Relaxed crystal structures

RbSnBr3 (Cmcm), relaxed in r2SCAN+rVV10:
{"group": "Cmcm", "cell": {"a": 4.372, "b": 14.059, "c": 11.185}, "sites": [["Rb", "4c", 0, 0.2506, 0.25], ["Sn", "4a", 0, 0, 0], ["Br", "4c", 0, 0.9373, 0.25], ["Br", "8f", 0, 0.6408, 0.0488]]}

CsSnBr3 (P21/c), relaxed in r2SCAN+rVV10:
{"group": "P2_1/a", "cell": {"a": 17.306, "b": 7.7, "c": 5.962, "beta": 107.34}, "sites": [["Cs", "4e", 0.1588, 0.5124, 0.4132], ["Sn", "4e", 0.1074, -0.0336, -0.1358], ["Br", "4e", -0.0425, 0.3505, 0.1897], ["Br", "4e", 0.2462, 0.3053, -0.0117], ["Br", "4e", 0.1174, -0.0185, 0.4083]]}

CsSnBr3 (Pbam), relaxed in r2SCAN+rVV10:
{"group": "Pbam", "cell": {"a": 17.481, "b": 7.553, "c": 5.846}, "sites": [["Cs", "4h", 0.1584, 0.597, 0.5], ["Sn", "4g", 0.1198, 0.0657, 0], ["Br", "4g", -0.0433, 0.2572, 0], ["Br", "4g", 0.2448, 0.3671, 0], ["Br", "4h", 0.127, 0.0876, 0.5]]}

CsSnBr3 (Pna21), relaxed in r2SCAN+rVV10:
{"group": "Pna2_1", "cell": {"a": 8.198, "b": 7.996, "c": 11.586}, "sites": [["Cs", "4a", 0.4509, -0.014, 0.25], ["Sn", "4a", -0.0005, 0.0002, 0.0005], ["Br", "4a", -0.0001, 0.0495, 0.2455], ["Br", "4a", 0.2055, 0.7063, 0.0265], ["Br", "4a", 0.7912, 0.2961, -0.0263]]}

CsSnBr3 (Pnma), relaxed in r2SCAN+rVV10:
{"group": "Pnma", "cell": {"a": 7.7, "b": 5.898, "c": 16.604}, "sites": [["Cs", "4c", 0.5091, 0.25, 0.1598], ["Sn", "4c", -0.0367, 0.75, 0.1079], ["Br", "4c", 0.352, 0.25, -0.0421], ["Br", "4c", 0.2987, 0.75, 0.2471], ["Br", "4c", -0.0232, 0.25, 0.1166]]}

CsSnBr3 (C2/m), relaxed in r2SCAN+rVV10:
{"group": "C2/m", "cell": {"a": 24.509, "b": 5.831, "c": 7.83, "beta": 87.45}, "sites": [["Cs", "2d", 0, 0.5, 0.5], ["Cs", "4i", 0.6475, 0, 1.0025], ["Sn", "2a", 0, 0, 0], ["Sn", "4i", 0.1774, 0, 0.5238], ["Br", "2b", 0, 0.5, 0], ["Br", "4i", 0.6645, 0, 0.5276], ["Br", "4i", 0.2204, 0, 0.8363], ["Br", "4i", 0.0762, 0, 0.7004], ["Br", "4i", 0.0884, 0, 0.2324]]}

CsSnBr3 (P-1), relaxed in r2SCAN+rVV10:
{"group": "P-1", "cell": {"a": 16.498, "b": 5.854, "c": 7.982, "alpha": 90.94, "beta": 101.57, "gamma": 96.62}, "sites": [["Cs", "2i", 0.1253, 0.5365, 0.8037], ["Cs", "2i", 0.3455, 0.6404, 0.4112], ["Sn", "2i", 0.1298, 0.0513, 0.3099], ["Sn", "2i", 0.3979, 0.1645, 0.9699], ["Br", "1a", 0, 0, 0], ["Br", "1b", 0, 0, 0.5], ["Br", "2i", 0.1175, 0.5324, 0.3032], ["Br", "2i", 0.2604, 0.1145, 0.6069], ["Br", "2i", 0.2435, 0.0793, 0.0601], ["Br", "2i", 0.3752, 0.621, 0.9625], ["Br", "2i", 0.4606, 0.1791, 0.3112]]}

CsSnBr3 (P-1), relaxed in r2SCAN:
{"group": "P-1", "cell": {"a": 16.892, "b": 5.949, "c": 8.121, "alpha": 91.12, "beta": 101.63, "gamma": 97.14}, "sites": [["Cs", "2i", 0.123, 0.5308, 0.809], ["Cs", "2i", 0.3448, 0.6549, 0.4203], ["Sn", "2i", 0.1276, 0.0589, 0.3125], ["Sn", "2i", 0.3922, 0.1748, 0.9801], ["Br", "1a", 0, 0, 0], ["Br", "1b", 0, 0, 0.5], ["Br", "2i", 0.1178, 0.5244, 0.3061], ["Br", "2i", 0.255, 0.1268, 0.6046], ["Br", "2i", 0.2416, 0.081, 0.0644], ["Br", "2i", 0.3749, 0.6232, 0.9721], ["Br", "2i", 0.4574, 0.1941, 0.3127]]}

Y3SnBr5 (C2/m), relaxed in r2SCAN+rVV10:
{"group": "C2/m", "cell": {"a": 20.794, "b": 4.218, "c": 14.038, "beta": 70.11}, "sites": [["Y", "4i", 0.663, 0, 0.0001], ["Y", "4i", 0.1562, 0, 0.2681], ["Y", "4i", 0.8388, 0, 0.2655], ["Sn", "4i", 0.7492, 0, 0.1347], ["Br", "4i", 0.0769, 0, 0.1296], ["Br", "4i", 0.5798, 0, 0.3833], ["Br", "4i", 0.4202, 0, 0.1344], ["Br", "4i", 0.2522, 0, 0.3833], ["Br", "4i", 0.9159, 0, 0.3794]]}
